Relaxed structures from a DFT study of interstitial C next to interstitial F in Si (Fd-3m)

They can include metastable forms and reference structures, such as a clean host or a free molecule. Learned potentials proposed many of the starting structures, and made any amorphous part.

A periodic cell (CFSi256, charge -1), relaxed in DD-r2SCAN (8.5% exact exchange):
258
Lattice="-10.8755 10.8755 10.8755 10.8755 -10.8755 10.8755 10.8755 10.8755 -10.8755" pbc="T T T"
Si 9.537 6.835 -6.794
Si 6.815 9.534 -6.807
Si 10.874 5.447 -5.439
Si 5.449 5.453 -5.431
Si 8.172 8.198 -5.422
Si 5.452 10.875 -5.436
Si 4.085 4.088 -4.085
Si 9.517 4.088 -4.076
Si 14.938 4.099 -4.083
Si 6.81 6.816 -4.075
Si 12.223 6.83 -4.103
Si 4.087 9.52 -4.074
Si 6.828 12.226 -4.082
Si 4.096 14.942 -4.085
Si 9.315 9.463 -3.792
Si 10.872 2.728 -2.712
Si 16.3 2.732 -2.733
Si 8.155 5.44 -2.708
Si 13.573 5.463 -2.733
Si 5.436 8.161 -2.705
Si 2.722 10.873 -2.717
Si 5.457 13.587 -2.729
Si 10.844 8.098 -2.619
Si 8.029 10.906 -2.557
Si 9.513 1.363 -1.357
Si 6.793 4.078 -1.359
Si 12.235 4.09 -1.356
Si 4.074 6.797 -1.356
Si 1.358 9.517 -1.359
Si 4.087 12.23 -1.362
Si 9.501 6.749 -1.288
Si 6.718 9.507 -1.257
Si 2.731 2.736 -0.054
Si 10.875 0.003 0
Si 8.148 2.717 0.007
Si 13.598 2.724 -0.002
Si 5.434 5.436 0.004
Si 10.874 5.405 0.045
Si 8.142 8.146 0.037
Si 2.711 8.155 0.006
Si 2.721 13.59 -0.012
Si 5.383 10.879 0.067
Si 1.385 1.387 1.29
Si 17.649 1.357 1.304
Si 1.365 17.629 1.29
Si 9.513 -1.357 1.355
Si 14.961 -1.352 1.355
Si 6.782 1.357 1.359
Si 12.238 1.362 1.357
Si 4.069 4.072 1.351
Si 9.51 4.055 1.387
Si 14.967 4.074 1.363
Si 1.352 6.789 1.355
Si 6.783 6.788 1.383
Si 12.24 6.786 1.379
Si 4.038 9.511 1.4
Si 9.51 9.512 1.383
Si 1.356 12.237 1.355
Si 6.78 12.239 1.39
Si -1.358 14.969 1.359
Si 4.075 14.951 1.351
Si 2.773 0.015 2.596
Si 18.999 -0.014 2.63
Si 0.013 2.752 2.63
Si -0.015 18.978 2.597
Si 10.871 -2.691 2.741
Si 16.327 -2.708 2.719
Si 8.148 -0.002 2.712
Si 13.601 0.006 2.716
Si 5.408 2.707 2.729
Si 10.875 2.702 2.733
Si 16.337 2.706 2.713
Si -2.707 5.413 2.713
Si 2.708 5.424 2.719
Si 8.146 5.424 2.734
Si 13.606 5.425 2.727
Si -0.007 8.149 2.716
Si 10.876 8.148 2.731
Si 5.421 8.15 2.736
Si -2.703 10.875 2.733
Si 2.691 10.879 2.741
Si 8.148 10.875 2.734
Si 0.001 13.603 2.712
Si 5.422 13.604 2.733
Si -2.708 16.342 2.729
Si 2.716 16.314 2.697
Si 1.254 -1.254 3.788
Si -1.175 1.174 3.859
Si 9.509 -4.062 4.087
Si 14.966 -4.064 4.083
Si 4.04 -4.041 4.052
Si 6.784 -1.356 4.07
Si 12.239 -1.341 4.086
Si 4.04 1.337 4.081
Si 9.509 1.348 4.081
Si 14.969 1.357 4.075
Si -3.973 3.972 4.089
Si 1.341 4.06 4.068
Si 6.779 4.065 4.082
Si 12.24 4.067 4.082
Si -1.358 6.782 4.075
Si 4.063 6.784 4.083
Si 9.511 6.788 4.084
Si -4.068 9.51 4.082
Si 1.34 9.511 4.086
Si 6.786 9.513 4.086
Si -1.349 12.242 4.081
Si 4.062 12.241 4.087
Si -4.065 14.972 4.082
Si 1.355 14.967 4.07
C 0.042 -0.042 4.401
Si 2.626 -2.627 5.316
Si 5.403 -5.403 5.425
Si 10.872 -5.426 5.438
Si 8.143 -2.706 5.439
Si 13.601 -2.705 5.436
Si 5.428 0.001 5.437
Si 10.872 0.003 5.442
Si -2.54 2.539 5.394
Si 8.147 2.71 5.436
Si 13.605 2.71 5.437
Si -5.371 5.37 5.425
Si 0 5.423 5.44
Si 5.422 5.426 5.445
Si 10.877 5.429 5.436
Si -2.71 8.146 5.437
Si 2.705 8.149 5.436
Si 8.15 8.151 5.438
Si -5.429 10.873 5.436
Si -0.003 10.878 5.442
Si 5.425 10.878 5.438
Si -2.71 13.603 5.436
Si 2.705 13.608 5.439
Si 2.676 2.703 5.454
Si 0.079 -0.08 6.153
F 1.215 -1.216 6.543
Si 9.508 -6.787 6.79
Si 6.776 -4.063 6.793
Si 12.236 -4.062 6.788
Si 4.045 -1.348 6.772
Si 9.507 -1.349 6.797
Si 6.787 1.358 6.8
Si 12.239 1.352 6.793
Si -1.351 4.047 6.794
Si 4.059 4.064 6.801
Si 9.512 4.067 6.787
Si -4.067 6.779 6.791
Si 1.355 6.788 6.801
Si 6.787 6.789 6.791
Si 12.242 6.789 6.788
Si -6.789 9.509 6.788
Si -1.353 9.511 6.793
Si 4.062 9.514 6.788
Si 9.514 9.514 6.79
Si -4.067 12.238 6.787
Si 1.349 12.243 6.797
Si 6.787 12.242 6.79
Si 1.412 1.56 7.083
Si 8.143 -5.425 8.142
Si 13.596 -5.424 8.141
Si 5.412 -2.698 8.143
Si 10.872 -2.705 8.146
Si 10.873 2.704 8.142
Si -2.713 5.418 8.147
Si 8.153 5.428 8.141
Si 13.604 5.427 8.14
Si -5.427 8.146 8.14
Si 5.423 8.154 8.141
Si 10.879 8.152 8.141
Si -2.704 10.877 8.142
Si 2.705 10.878 8.146
Si 8.151 10.88 8.141
Si -5.428 13.598 8.141
Si 8.147 0.003 8.163
Si 5.435 2.72 8.167
Si 2.714 5.439 8.171
Si 0.002 8.153 8.159
Si 2.777 0.031 8.257
Si -0.031 2.846 8.319
Si 6.789 -6.789 9.501
Si 12.235 -6.782 9.484
Si 4.067 -4.068 9.512
Si 9.51 -4.062 9.494
Si 6.785 -1.36 9.519
Si 9.512 1.362 9.518
Si -4.074 4.074 9.52
Si 6.797 4.082 9.516
Si 12.238 4.056 9.486
Si -6.79 6.79 9.497
Si -1.355 6.788 9.514
Si 4.077 6.801 9.519
Si 9.515 6.784 9.486
Si -4.056 9.512 9.486
Si 1.358 9.517 9.517
Si 6.781 9.515 9.484
Si -6.784 12.235 9.486
Si 4.062 12.24 9.494
Si 1.359 -1.36 9.561
Si -1.376 1.376 9.583
Si 4.126 1.374 9.588
Si 1.368 4.157 9.619
Si 8.15 -8.151 10.847
Si 10.874 -5.419 10.838
Si 10.876 5.409 10.829
Si -8.15 8.149 10.844
Si 8.139 8.144 10.821
Si -5.409 10.874 10.829
Si 5.418 10.876 10.838
Si 5.432 -5.433 10.867
Si 2.721 -2.721 10.901
Si 8.151 -2.723 10.873
Si -0.001 0.001 10.911
Si 5.47 0.001 10.921
Si 10.872 0 10.875
Si -2.734 2.734 10.92
Si 2.729 2.733 10.912
Si 8.158 2.727 10.883
Si -5.437 5.436 10.87
Si 5.439 5.441 10.88
Si -0.004 5.492 10.942
Si -2.715 8.154 10.863
Si 2.72 8.164 10.881
Si 9.518 -6.774 12.18
Si 6.8 -4.092 12.239
Si 9.513 -1.363 12.233
Si -4.076 6.8 12.226
Si 6.803 6.806 12.227
Si -6.754 9.51 12.165
Si 9.488 9.49 12.166
Si 4.089 -1.365 12.255
Si 1.362 1.365 12.258
Si 6.82 1.365 12.263
Si -1.364 4.095 12.265
Si 4.086 4.091 12.258
Si 1.364 6.837 12.276
Si 5.45 -2.731 13.603
Si 2.727 -0.001 13.606
Si 0 2.727 13.61
Si 5.451 2.729 13.609
Si -2.729 5.452 13.609
Si 2.725 5.454 13.611
Si -5.439 8.159 13.572
Si 4.121 -4.121 14.96
Si 1.374 -1.374 14.959
Si -1.362 1.362 14.961
Si 4.087 1.364 14.959
Si -4.1 4.099 14.963
Si 1.361 4.089 14.962
Si 2.745 -2.746 16.307
Si 0.005 -0.006 16.31
Si -2.731 2.73 16.309
Si 2.724 2.725 16.314
Si 1.361 1.361 17.665
Si 2.723 -0.004 19.016
Si -0.005 2.724 19.016
Si 1.361 -1.361 20.373
Si -1.362 1.361 20.372
Si -0.001 0 21.726

A periodic cell (CFSi256, net moment 1 μB), relaxed in r2SCAN:
258
Lattice="-10.8885 10.8885 10.8885 10.8885 -10.8885 10.8885 10.8885 10.8885 -10.8885" pbc="T T T"
Si 10.881 8.166 -8.166
Si 8.171 10.868 -8.161
Si 9.506 6.815 -6.809
Si 12.244 9.525 -6.802
Si 9.525 12.243 -6.797
Si 6.804 14.966 -6.803
Si 7.025 9.605 -6.532
Si 5.445 16.326 -5.438
Si 5.474 5.318 -5.292
Si 8.292 8.135 -5.292
Si 5.471 10.953 -5.348
Si 9.523 4.087 -4.08
Si 12.241 6.81 -4.086
Si 4.082 14.963 -4.08
Si 4.07 4.007 -3.984
Si 6.819 6.791 -4.022
Si 4.082 9.528 -4.04
Si 9.603 9.54 -3.984
Si 6.824 12.299 -4.013
Si 5.449 2.671 -2.66
Si 2.712 5.431 -2.684
Si 8.18 5.43 -2.682
Si 13.608 5.448 -2.733
Si 5.444 8.166 -2.687
Si 10.939 8.161 -2.66
Si 2.718 10.892 -2.698
Si 8.179 10.898 -2.684
Si 5.442 13.641 -2.68
Si 12.25 4.088 -1.37
Si 17.691 4.073 -1.361
Si 4.08 17.691 -1.364
Si 4.078 1.324 -1.323
Si 1.352 4.07 -1.338
Si 6.809 4.068 -1.333
Si 4.079 6.8 -1.338
Si 9.542 6.801 -1.333
Si 1.35 9.533 -1.343
Si 6.81 9.531 -1.338
Si 4.077 12.26 -1.343
Si 2.717 2.708 0.015
Si 8.174 2.709 0.013
Si 13.61 2.726 -0.017
Si 19.048 2.702 0.004
Si -0.012 5.436 0.013
Si 5.443 5.437 0.014
Si 10.901 5.436 0.013
Si 16.33 5.44 -0.006
Si 2.714 8.168 0.011
Si 8.173 8.166 0.014
Si 5.442 10.896 0.011
Si 2.71 13.623 0.008
Si 2.717 19.049 -0.003
Si 12.275 1.335 1.336
Si 1.351 1.349 1.366
Si 6.81 1.347 1.368
Si 17.678 1.338 1.364
Si 4.081 4.074 1.368
Si 9.544 4.066 1.369
Si 14.973 4.077 1.353
Si 1.353 6.802 1.366
Si 6.806 6.804 1.367
Si 12.263 6.8 1.368
Si 4.068 9.542 1.366
Si 9.536 9.529 1.368
Si 1.321 12.289 1.366
Si 6.808 12.257 1.366
Si 4.078 14.981 1.364
Si 1.351 17.695 1.359
Si 13.683 -0.073 2.614
Si 5.446 -2.725 2.729
Si 10.89 -2.722 2.721
Si 2.717 -0.013 2.719
Si 8.175 -0.01 2.725
Si -0.006 2.714 2.727
Si 5.446 2.712 2.721
Si 10.914 2.696 2.715
Si 16.332 2.72 2.721
Si 2.718 5.44 2.721
Si 8.175 5.435 2.718
Si 13.62 5.435 2.725
Si -0.009 8.169 2.719
Si 5.437 8.172 2.718
Si 10.898 8.164 2.721
Si 2.696 10.914 2.716
Si 8.17 10.892 2.721
Si 5.441 13.619 2.719
Si -0.06 13.67 2.714
Si 2.714 16.339 2.722
Si 16.254 -2.645 3.49
F 15.113 -1.503 3.829
Si 4.079 -4.079 4.082
Si 9.532 -4.083 4.086
Si 6.811 -1.368 4.085
Si 12.269 -1.371 4.059
Si 4.082 1.346 4.074
Si 9.542 1.349 4.08
Si 14.981 1.341 4.059
Si 1.357 4.078 4.078
Si 6.812 4.074 4.075
Si 12.261 4.068 4.08
Si -1.372 6.804 4.072
Si 4.081 6.804 4.074
Si 9.536 6.798 4.075
Si 1.352 9.535 4.073
Si 6.806 9.529 4.074
Si -1.371 12.263 4.078
Si 4.075 12.258 4.073
Si 1.347 14.981 4.078
Si 14.894 -4.303 4.356
Si 5.446 -5.434 5.434
Si 2.719 -2.721 5.446
Si 5.445 -0.009 5.437
Si 10.907 -0.016 5.433
Si 2.72 2.707 5.427
Si 8.175 2.713 5.433
Si 13.626 2.703 5.433
Si -0.011 5.442 5.427
Si 5.446 5.438 5.426
Si 10.897 5.435 5.433
Si -2.733 8.164 5.434
Si 2.716 8.17 5.426
Si 8.172 8.163 5.426
Si -5.446 10.891 5.446
Si -0.009 10.896 5.431
Si 5.44 10.894 5.426
Si -2.726 13.626 5.436
Si 2.714 13.619 5.431
Si -0.016 16.336 5.436
Si 10.885 -5.445 5.454
Si 8.172 -2.724 5.451
Si 13.545 -2.75 5.54
Si 0.004 -0.004 5.458
Si -2.722 2.725 5.454
Si 6.807 -4.085 6.807
Si 4.084 -1.362 6.805
Si 9.535 -1.36 6.808
Si 1.366 1.362 6.809
Si 6.81 1.35 6.789
Si 12.258 1.352 6.801
Si -1.357 4.087 6.806
Si 4.083 4.066 6.771
Si 9.534 4.076 6.792
Si -4.082 6.803 6.807
Si 1.346 6.807 6.773
Si 6.809 6.801 6.781
Si 12.26 6.8 6.789
Si -6.805 9.526 6.805
Si -1.378 9.532 6.783
Si 4.079 9.531 6.782
Si 9.544 9.527 6.771
Si -4.088 12.257 6.802
Si 1.353 12.256 6.789
Si 6.803 12.264 6.773
Si 4.078 14.988 6.783
Si 12.2 -4.102 6.876
Si 5.442 2.708 8.137
Si 2.701 5.42 8.104
Si 8.17 5.44 8.141
Si -0.023 8.164 8.13
Si 5.444 8.166 8.129
Si 10.902 8.168 8.137
Si 2.716 10.894 8.139
Si 8.19 10.909 8.104
Si 5.446 13.633 8.13
Si 10.888 -8.168 8.168
Si 8.164 -5.449 8.172
Si 5.446 -2.722 8.165
Si 10.857 -2.72 8.209
Si 2.728 0 8.17
Si 8.17 0.005 8.165
Si 0.001 2.722 8.168
Si 10.892 2.718 8.159
Si -2.718 5.446 8.172
Si 13.605 5.44 8.165
Si -5.445 8.164 8.165
Si -8.166 10.882 8.17
Si -2.727 10.891 8.155
Si -0.002 13.612 8.162
Si 4.055 6.776 9.438
Si 6.834 9.554 9.438
Si 4.084 -4.084 9.522
Si 6.807 -1.359 9.525
Si 4.089 1.364 9.523
Si 9.524 1.374 9.531
Si 1.366 4.086 9.518
Si 6.808 4.063 9.483
Si 12.236 4.086 9.531
Si -1.352 6.808 9.527
Si 9.547 6.802 9.483
Si -4.083 9.526 9.522
Si 1.322 9.538 9.472
Si 12.246 9.521 9.523
Si -1.366 12.248 9.518
Si 9.524 12.244 9.518
Si 4.072 12.288 9.472
Si 9.505 -4.088 9.553
Si 1.398 -1.357 9.565
Si -1.349 1.37 9.55
Si -4.079 4.105 9.553
Si 5.407 5.411 10.792
Si 2.67 8.127 10.762
Si 8.199 8.203 10.792
Si 5.483 10.94 10.762
Si 2.747 -2.726 10.909
Si 8.15 -2.721 10.901
Si 0.014 0.004 10.903
Si 5.45 0.004 10.886
Si 10.876 0.012 10.896
Si -2.715 2.734 10.901
Si 2.727 2.728 10.883
Si 8.156 2.742 10.888
Si -5.446 5.46 10.901
Si 0.02 5.45 10.893
Si 10.868 5.454 10.888
Si -2.718 8.169 10.882
Si -5.441 10.863 10.909
Si -0.004 10.889 10.872
Si 10.882 10.883 10.883
Si 6.651 6.96 12.028
Si 4.163 9.447 11.958
Si 6.804 1.37 12.247
Si 4.095 4.088 12.239
Si -1.356 9.525 12.242
Si 9.522 9.515 12.239
Si 9.516 -6.818 12.254
Si 6.794 -4.088 12.252
Si 4.101 -1.358 12.257
Si 9.517 -1.356 12.252
Si 1.372 1.37 12.255
Si -1.349 4.094 12.254
Si 9.432 4.178 12.262
Si -4.079 6.816 12.252
Si 1.384 6.821 12.252
Si -6.809 9.509 12.257
C 5.406 8.204 12.596
Si 8.157 -5.45 13.608
Si 5.446 -2.724 13.618
Si 2.734 0.005 13.608
Si 8.159 0.007 13.611
Si 0.008 2.727 13.615
Si 5.444 2.729 13.611
Si 2.742 5.439 13.616
Si -2.717 5.453 13.608
Si 8.004 5.606 13.581
Si 4.09 -4.089 14.974
Si 1.375 -1.361 14.962
Si 6.801 -1.358 14.97
Si -1.356 1.365 14.967
Si 4.085 1.366 14.975
Si -4.083 4.094 14.961
Si 1.367 4.085 14.98
Si 6.795 4.104 14.968
Si 2.731 -2.724 16.326
Si 0.014 0.002 16.315
Si -2.721 2.733 16.316
Si 2.725 2.717 16.346
Si 1.36 1.355 17.697
Si -1.365 4.079 17.694

A periodic cell (CFSi256, charge -1), relaxed in r2SCAN:
258
Lattice="-10.8885 10.8885 10.8885 10.8885 -10.8885 10.8885 10.8885 10.8885 -10.8885" pbc="T T T"
Si 9.548 6.843 -6.802
Si 6.823 9.545 -6.815
Si 5.455 5.459 -5.437
Si 10.887 5.453 -5.445
Si 8.18 8.207 -5.429
Si 5.458 10.888 -5.442
Si 4.09 4.093 -4.089
Si 9.528 4.093 -4.081
Si 14.956 4.104 -4.088
Si 6.818 6.823 -4.079
Si 12.238 6.837 -4.108
Si 4.091 9.532 -4.079
Si 6.836 12.241 -4.087
Si 4.1 14.96 -4.09
Si 9.325 9.473 -3.797
Si 10.885 2.731 -2.715
Si 16.319 2.735 -2.736
Si 8.165 5.446 -2.711
Si 13.589 5.469 -2.736
Si 5.442 8.17 -2.708
Si 2.726 10.886 -2.72
Si 5.463 13.604 -2.732
Si 10.857 8.107 -2.621
Si 8.038 10.919 -2.56
Si 9.525 1.364 -1.359
Si 6.801 4.082 -1.361
Si 12.249 4.094 -1.358
Si 4.079 6.806 -1.358
Si 1.359 9.529 -1.361
Si 4.091 12.245 -1.364
Si 9.512 6.757 -1.289
Si 6.726 9.518 -1.259
Si 2.734 2.739 -0.054
Si 10.888 0.003 0
Si 8.158 2.72 0.007
Si 13.614 2.727 -0.002
Si 5.44 5.443 0.004
Si 10.887 5.412 0.045
Si 2.714 8.165 0.006
Si 8.151 8.156 0.037
Si 2.724 13.606 -0.012
Si 5.389 10.892 0.066
Si 1.386 1.388 1.292
Si 17.67 1.359 1.306
Si 1.367 17.65 1.292
Si 9.525 -1.359 1.357
Si 14.979 -1.354 1.357
Si 6.79 1.358 1.361
Si 12.252 1.364 1.359
Si 4.074 4.077 1.353
Si 9.521 4.06 1.389
Si 14.985 4.079 1.365
Si 1.353 6.798 1.357
Si 6.791 6.797 1.385
Si 12.255 6.794 1.381
Si 4.043 9.523 1.402
Si 9.521 9.524 1.384
Si 1.358 12.252 1.357
Si 6.788 12.254 1.391
Si -1.359 14.987 1.361
Si 4.08 14.968 1.352
Si 2.776 0.016 2.6
Si 19.021 -0.015 2.633
Si 0.014 2.755 2.633
Si -0.016 19 2.6
Si 10.884 -2.694 2.744
Si 16.346 -2.712 2.722
Si 8.158 -0.002 2.716
Si 13.618 0.006 2.719
Si 5.415 2.71 2.732
Si 10.888 2.706 2.736
Si 16.357 2.71 2.716
Si -2.71 5.42 2.716
Si 2.711 5.43 2.722
Si 8.155 5.431 2.737
Si 13.622 5.431 2.73
Si -0.007 8.159 2.719
Si 5.427 8.16 2.739
Si 10.889 8.158 2.734
Si -2.706 10.888 2.736
Si 2.694 10.892 2.744
Si 8.158 10.888 2.737
Si 0.001 13.619 2.716
Si 5.429 13.62 2.736
Si 2.719 16.333 2.7
Si -2.711 16.362 2.732
Si 1.257 -1.257 3.792
Si -1.178 1.178 3.863
Si 9.52 -4.067 4.092
Si 14.984 -4.069 4.088
Si 4.046 -4.047 4.056
Si 6.792 -1.357 4.074
Si 12.254 -1.342 4.091
Si 4.045 1.339 4.086
Si 9.52 1.35 4.086
Si 14.986 1.359 4.08
Si -3.978 3.977 4.094
Si 1.343 4.065 4.073
Si 6.787 4.069 4.087
Si 12.255 4.072 4.087
Si -1.359 6.79 4.08
Si 4.068 6.792 4.088
Si 9.523 6.796 4.089
Si -4.073 9.521 4.087
Si 1.342 9.523 4.091
Si 6.794 9.525 4.091
Si -1.351 12.256 4.086
Si 4.066 12.256 4.092
Si -4.07 14.989 4.087
Si 1.357 14.984 4.074
C 0.041 -0.041 4.406
Si 2.631 -2.632 5.322
Si 5.41 -5.41 5.431
Si 10.885 -5.432 5.445
Si 8.153 -2.709 5.446
Si 13.617 -2.709 5.443
Si 5.435 0.001 5.443
Si 10.885 0.003 5.449
Si -2.544 2.543 5.4
Si 8.157 2.713 5.443
Si 13.621 2.713 5.443
Si -5.378 5.377 5.431
Si 0 5.43 5.446
Si 10.89 5.435 5.442
Si -2.714 8.155 5.443
Si 2.708 8.159 5.443
Si 8.16 8.161 5.445
Si -5.436 10.886 5.442
Si -0.003 10.891 5.449
Si 5.432 10.891 5.445
Si -2.713 13.62 5.443
Si 2.709 13.624 5.446
Si 2.681 2.708 5.46
Si 5.429 5.433 5.451
Si 0.077 -0.077 6.162
F 1.217 -1.217 6.551
Si 9.519 -6.796 6.798
Si 6.784 -4.068 6.801
Si 12.251 -4.067 6.797
Si 9.519 -1.351 6.805
Si 4.051 -1.35 6.78
Si 6.795 1.36 6.808
Si 12.254 1.354 6.801
Si -1.353 4.052 6.802
Si 4.065 4.07 6.809
Si 9.524 4.072 6.795
Si -4.072 6.787 6.799
Si 1.356 6.796 6.809
Si 6.795 6.798 6.799
Si 12.256 6.797 6.797
Si -6.797 9.52 6.797
Si -1.355 9.523 6.801
Si 4.067 9.526 6.797
Si 9.525 9.525 6.798
Si -4.072 12.252 6.795
Si 1.35 12.258 6.805
Si 6.795 12.257 6.798
Si 1.415 1.563 7.091
Si 8.153 -5.431 8.152
Si 13.612 -5.43 8.15
Si 5.419 -2.701 8.153
Si 10.885 -2.708 8.156
Si 8.157 0.003 8.173
Si 5.442 2.723 8.177
Si 10.886 2.707 8.152
Si -2.716 5.425 8.157
Si 2.718 5.446 8.181
Si 8.163 5.435 8.151
Si 13.621 5.433 8.15
Si -5.434 8.156 8.15
Si 0.002 8.162 8.168
Si 5.429 8.164 8.15
Si 10.892 8.162 8.151
Si -2.708 10.89 8.152
Si 2.708 10.891 8.156
Si 8.16 10.893 8.15
Si -5.435 13.614 8.151
Si 2.781 0.031 8.267
Si -0.031 2.85 8.328
Si 6.797 -6.797 9.512
Si 12.25 -6.79 9.495
Si 4.072 -4.073 9.523
Si 9.521 -4.067 9.506
Si 6.794 -1.361 9.53
Si 9.524 1.363 9.53
Si -4.079 4.079 9.531
Si 6.806 4.087 9.528
Si 12.253 4.061 9.498
Si -6.799 6.798 9.509
Si -1.357 6.797 9.525
Si 4.082 6.809 9.531
Si 9.527 6.792 9.497
Si -4.061 9.523 9.498
Si 1.359 9.529 9.528
Si 6.789 9.527 9.495
Si -6.793 12.25 9.497
Si 4.067 12.255 9.506
Si 1.361 -1.361 9.572
Si -1.378 1.377 9.594
Si 4.131 1.376 9.599
Si 1.37 4.162 9.63
Si 10.889 5.416 10.842
Si 8.149 8.154 10.834
Si -5.416 10.887 10.842
Si 8.16 -8.161 10.86
Si 5.439 -5.439 10.88
Si 10.887 -5.425 10.851
Si 2.724 -2.725 10.914
Si 8.161 -2.726 10.886
Si -0.001 0.001 10.924
Si 5.476 0.001 10.934
Si 10.885 0 10.888
Si -2.738 2.737 10.932
Si 2.732 2.736 10.925
Si 8.168 2.73 10.896
Si -5.443 5.443 10.883
Si 5.445 5.448 10.893
Si -8.159 8.159 10.857
Si -2.718 8.164 10.876
Si 2.723 8.174 10.895
Si 5.425 10.889 10.851
Si -0.004 5.499 10.955
Si 9.529 -6.782 12.195
Si 9.524 -1.364 12.248
Si -4.08 6.808 12.241
Si 6.811 6.814 12.241
Si -6.762 9.521 12.18
Si 9.499 9.502 12.18
Si 6.809 -4.097 12.253
Si 4.094 -1.367 12.269
Si 1.364 1.367 12.273
Si 6.828 1.367 12.277
Si -1.366 4.1 12.28
Si 4.091 4.097 12.273
Si 1.365 6.845 12.291
Si 5.457 -2.734 13.619
Si 2.73 -0.001 13.622
Si 0 2.73 13.626
Si 5.457 2.733 13.625
Si -2.732 5.459 13.625
Si 2.728 5.461 13.627
Si -5.446 8.169 13.588
Si 4.126 -4.126 14.978
Si 1.375 -1.376 14.977
Si -1.364 1.363 14.979
Si 4.091 1.365 14.977
Si -4.105 4.104 14.98
Si 1.363 4.094 14.98
Si 2.749 -2.749 16.327
Si 0.006 -0.006 16.33
Si -2.734 2.733 16.328
Si 2.727 2.728 16.333
Si 1.363 1.363 17.686
Si 2.726 -0.004 19.039
Si -0.005 2.728 19.039
Si 1.362 -1.363 20.397
Si -1.363 1.363 20.396
Si -0.001 0 21.751
